Relaxed structures: I41/amd Mo2N(001) on Fddd TiSi2(010)

6 cells of Mo2N(001) on 5 of TiSi2(010), with [010] along [30-1]; the film is strained by −1.6% and −4.9% in the plane and +6.7% along its normal. The learned potential PET-MAD placed the film on the substrate, for up to three pairs of terminations. DFT then relaxed up to 6 Å on each side of the interface, with the rest of the substrate held and the rest of the film rigid, and the same atoms of each slab alone.

The interface (72 Mo, 36 N, 60 Si and 30 Ti atoms), relaxed in r2SCAN+rVV10:
198
Lattice="7.1659 4.2541 0 -9.5545 8.5082 0 0 0 38.4" pbc="T T F"
Si -1.204 2.115 7.386
Si -3.593 6.37 7.386
Si 1.184 6.369 7.386
Si -5.982 10.623 7.386
Si -1.204 10.623 7.386
Ti -2.383 4.252 7.92
Ti 2.394 4.252 7.92
Ti -9.549 8.506 7.92
Ti -4.772 8.506 7.92
Ti 0.005 8.506 7.92
Si 1.194 2.13 8.662
Si -5.972 6.384 8.662
Si -1.194 6.384 8.662
Si 3.583 6.384 8.662
Si -3.583 10.638 8.662
Si -4.775 4.255 9.066
Si 0.002 4.255 9.066
Si 4.779 4.255 9.066
Si -7.164 8.509 9.066
Si -2.387 8.509 9.066
Ti -1.197 2.128 9.994
Ti 3.581 2.128 9.994
Ti -3.585 6.382 9.994
Ti 1.192 6.383 9.994
Ti -1.197 10.636 9.994
Si -0.001 0.001 10.677
Si -2.389 4.255 10.677
Si 2.388 4.255 10.677
Si -4.778 8.509 10.677
Si -0.001 8.509 10.677
Si 1.191 2.126 11.234
Si -5.975 6.38 11.234
Si -1.198 6.38 11.234
Si 3.579 6.38 11.234
Si -3.586 10.634 11.234
Ti -4.777 4.255 11.967
Ti 0 4.255 11.967
Ti 4.777 4.255 11.967
Ti -7.166 8.509 11.967
Ti -2.388 8.509 11.967
Si -1.194 2.127 12.691
Si 3.583 2.127 12.691
Si -3.583 6.381 12.691
Si 1.194 6.381 12.691
Si -1.194 10.635 12.691
Si 0 0 13.313
Si -2.389 4.254 13.313
Si 2.389 4.254 13.313
Si -4.777 8.508 13.313
Si 0 8.508 13.313
Ti 1.196 2.128 14.004
Ti -5.972 6.383 14.037
Ti -3.574 10.633 14.039
Ti -1.188 6.362 14.05
Ti 3.577 6.388 14.072
Si 4.788 4.261 14.718
Si -2.373 8.49 14.735
Si 0.009 4.247 14.807
Si -7.166 8.504 14.787
Si 2.356 8.509 14.782
Si -3.588 6.362 15.333
Si -1.197 2.171 15.4
Si 1.179 6.351 15.426
Si -5.969 10.597 15.361
Si -1.175 10.662 15.383
Ti -4.728 8.482 16.044
Ti 2.473 4.244 16.066
Ti -2.443 4.267 16.104
Ti 7.111 4.287 16.06
Ti -0.036 8.487 16.175
Si 1.254 2.115 16.554
Si -5.992 6.317 16.686
Si -1.187 6.335 16.699
Si -3.65 10.675 16.704
Si 3.522 6.431 16.763
Si -2.488 8.637 17.311
Si 4.796 4.276 17.469
Si 2.388 8.472 17.719
Ti -3.716 6.475 18.049
Ti -0.914 1.973 18.201
Ti 3.471 2.212 18.175
Si -8.138 8.953 18.232
Ti -1.062 10.617 18.247
Si 1.137 3.74 18.303
Si -1.056 4.582 18.309
Si -5.951 8.091 18.282
Ti 1.139 6.341 18.356
Si -1.453 7.255 18.987
Si -3.575 10.865 19.04
Si 3.794 6.105 19.08
N -0.498 1.07 20.297
Mo 1.332 2.069 20.297
N 3.171 3.032 20.3
Mo 4.907 4.21 20.259
N -0.734 10.242 20.254
N 1.15 6.624 20.501
Mo 2.853 7.899 20.529
N -4.351 8.056 20.533
Mo -2.56 9.094 20.484
Mo -1.822 12.051 20.517
Mo 2.159 4.841 20.592
Mo -6.125 7.01 20.619
Mo 0.105 8.373 20.608
Mo -5.319 9.806 20.616
Mo -1.545 2.824 20.652
N -2.502 4.567 20.701
Mo -0.65 5.56 20.703
Mo -3.277 6.386 20.738
Mo -0.459 0.985 22.427
Mo 3.167 3.12 22.442
Mo 0.373 3.791 22.415
Mo 3.948 5.954 22.396
Mo -7.176 8.785 22.35
Mo -0.86 10.206 22.416
Mo -3.623 10.959 22.352
Mo -5.218 5.301 22.451
Mo -1.598 7.388 22.494
Mo 1.19 6.668 22.599
Mo -4.386 8.095 22.63
N 2.164 4.876 22.722
N 0.178 8.466 22.727
N -1.816 11.992 22.669
N -1.407 2.735 22.795
Mo -2.416 4.531 22.769
N -5.414 9.874 22.766
N -3.419 6.31 22.859
N 0.387 3.809 24.544
N 3.964 5.937 24.515
N -7.198 8.8 24.499
N -3.608 10.93 24.482
N -5.211 5.253 24.575
N -1.617 7.391 24.583
Mo 1.372 2.042 24.74
Mo 4.955 4.172 24.709
Mo -0.611 5.596 24.714
Mo -6.198 7.05 24.727
Mo 2.962 7.705 24.731
Mo -2.614 9.183 24.728
Mo -1.815 11.982 24.845
Mo -1.416 2.761 24.882
Mo 2.157 4.899 24.859
Mo -3.406 6.295 24.911
Mo 0.195 8.418 24.863
Mo -5.4 9.861 24.872
Mo -0.419 0.99 26.621
Mo 3.164 3.117 26.621
Mo -2.409 4.535 26.621
Mo 1.174 6.662 26.621
Mo -4.4 8.08 26.621
Mo -0.817 10.207 26.621
Mo 0.374 3.825 26.684
Mo -5.199 5.243 26.684
Mo 3.957 5.952 26.684
Mo -1.616 7.37 26.684
Mo -7.19 8.789 26.684
Mo -3.607 10.915 26.684
N 1.373 2.053 26.894
N 4.955 4.18 26.894
N -0.618 5.598 26.894
N -6.191 7.016 26.894
N 2.965 7.725 26.894
N -2.609 9.143 26.894
N -0.421 0.985 28.756
N 3.161 3.112 28.756
N -2.412 4.53 28.756
N 1.171 6.657 28.756
N -4.402 8.075 28.756
N -0.82 10.202 28.756
Mo -1.419 2.761 28.904
Mo 2.164 4.888 28.904
Mo -3.409 6.306 28.904
Mo 0.174 8.433 28.904
Mo -5.4 9.851 28.904
Mo -1.817 11.978 28.904
Mo 1.376 2.044 29.032
Mo 4.959 4.171 29.032
Mo -0.615 5.589 29.032
Mo -6.188 7.007 29.032
Mo 2.968 7.716 29.032
Mo -2.605 9.134 29.032
Mo -0.43 1.018 30.787
Mo 3.153 3.145 30.787
Mo 0.396 3.782 30.817
Mo -2.42 4.563 30.787
Mo -5.178 5.2 30.817
Mo 3.978 5.909 30.817
Mo 1.163 6.69 30.787
Mo -1.595 7.327 30.817
Mo -4.411 8.108 30.787
Mo -7.168 8.745 30.817
Mo -0.828 10.235 30.787
Mo -3.585 10.872 30.817
N -1.441 2.787 31.154
N 2.141 4.914 31.154
N -3.432 6.332 31.154
N 0.151 8.459 31.154
N -5.423 9.877 31.154
N -1.84 12.004 31.154

The strained slab of I41/amd Mo2N(001) alone (72 Mo and 36 N atoms), relaxed in r2SCAN+rVV10:
108
Lattice="7.1659 4.2541 0 -9.5545 8.5082 0 0 0 24" pbc="T T F"
N -0.432 0.966 6.566
N 3.151 3.093 6.566
N -2.423 4.511 6.566
N 1.16 6.638 6.566
N -4.413 8.056 6.566
N -0.831 10.183 6.566
Mo 1.362 2.028 6.947
Mo -1.429 2.737 6.904
Mo 4.945 4.155 6.947
Mo 2.154 4.864 6.904
Mo -0.629 5.573 6.947
Mo -3.419 6.282 6.904
Mo -6.202 6.991 6.948
Mo 2.954 7.7 6.947
Mo 0.164 8.41 6.904
Mo -2.619 9.118 6.947
Mo -5.409 9.828 6.904
Mo -1.827 11.954 6.904
Mo 0.366 3.8 8.629
Mo -5.208 5.218 8.629
Mo 3.949 5.927 8.629
Mo -1.625 7.345 8.629
Mo -7.198 8.763 8.629
Mo -3.615 10.89 8.629
Mo -0.428 0.968 8.789
Mo 3.155 3.095 8.789
Mo -2.418 4.513 8.789
Mo 1.164 6.64 8.789
Mo -4.409 8.058 8.789
Mo -0.826 10.185 8.789
N -1.428 2.738 8.97
N 2.155 4.865 8.97
N -3.418 6.283 8.97
N 0.165 8.41 8.97
N -5.409 9.828 8.97
N -1.826 11.955 8.971
N 0.366 3.8 10.807
N -5.207 5.218 10.807
N 3.949 5.927 10.807
N -1.624 7.345 10.807
N -7.197 8.763 10.807
N -3.615 10.89 10.807
Mo 1.363 2.028 11.019
Mo 4.946 4.155 11.02
Mo -0.628 5.573 11.019
Mo -6.202 6.991 11.02
Mo 2.955 7.7 11.02
Mo -2.618 9.119 11.019
Mo -1.426 2.737 11.142
Mo 2.157 4.864 11.142
Mo -3.417 6.282 11.142
Mo 0.166 8.409 11.142
Mo -5.407 9.827 11.142
Mo -1.824 11.954 11.142
Mo -0.426 0.962 12.894
Mo 3.157 3.089 12.894
Mo -2.416 4.507 12.894
Mo 1.166 6.635 12.894
Mo -4.407 8.053 12.894
Mo -0.824 10.18 12.894
Mo 0.367 3.798 12.957
Mo -5.206 5.216 12.957
Mo 3.95 5.925 12.957
Mo -1.624 7.343 12.957
Mo -7.197 8.761 12.957
Mo -3.614 10.888 12.957
N 1.365 2.026 13.167
N 4.948 4.153 13.167
N -0.625 5.571 13.167
N -6.199 6.989 13.167
N 2.958 7.698 13.167
N -2.616 9.116 13.167
N -0.429 0.958 15.029
N 3.154 3.085 15.029
N -2.419 4.503 15.029
N 1.164 6.63 15.029
N -4.41 8.048 15.029
N -0.827 10.175 15.029
Mo -1.426 2.734 15.177
Mo 2.157 4.861 15.177
Mo -3.416 6.279 15.177
Mo 0.167 8.406 15.177
Mo -5.407 9.824 15.177
Mo -1.824 11.951 15.177
Mo 1.369 2.017 15.305
Mo 4.952 4.144 15.305
Mo -0.622 5.562 15.305
Mo -6.195 6.98 15.305
Mo 2.961 7.689 15.305
Mo -2.612 9.107 15.305
Mo -0.437 0.991 17.06
Mo 3.146 3.118 17.06
Mo 0.388 3.755 17.09
Mo -2.427 4.536 17.06
Mo -5.185 5.173 17.09
Mo 3.971 5.882 17.09
Mo 1.156 6.663 17.06
Mo -1.602 7.3 17.09
Mo -4.418 8.081 17.06
Mo -7.176 8.718 17.09
Mo -0.835 10.208 17.06
Mo -3.593 10.845 17.09
N -1.448 2.759 17.427
N 2.134 4.886 17.427
N -3.439 6.304 17.427
N 0.144 8.431 17.427
N -5.43 9.85 17.427
N -1.847 11.976 17.427
